Relaxed structures: PtSn with Zn on 1 of 10 Pt sites and In on 3 of 10 Sn sites

The cell and atoms relaxed within their starting symmetry. The learned potential PET-MAD chose the sites of any additives.

The crystal (In3Pt9Sn7Zn), relaxed in r2SCAN:
20
Lattice="6.8477 -0.0104 0.0871 -0.0106 7.2209 0.019 -0.5356 -3.5874 8.2377" pbc="T T T"
Pt 3.46 3.637 0.119
Sn 2.384 1.28 0.933
Sn 5.809 2.394 0.899
Pt 4.743 0.008 1.678
Pt 1.234 3.644 1.703
Sn 0.177 6.026 2.449
Sn 3.561 4.817 2.588
Pt 2.536 -0.005 3.3
Pt 5.86 3.607 3.394
In 1.37 2.361 4.109
Sn 4.827 1.212 4.203
Pt 0.32 -0.042 4.892
Pt 3.625 3.609 5.114
Sn 5.998 -2.395 5.801
In 2.693 -1.087 5.819
Zn 1.631 3.634 6.643
Pt 5.054 -0.008 6.673
In 0.566 1.124 7.406
Sn 4.115 2.389 7.522
Pt -0.379 3.642 8.161
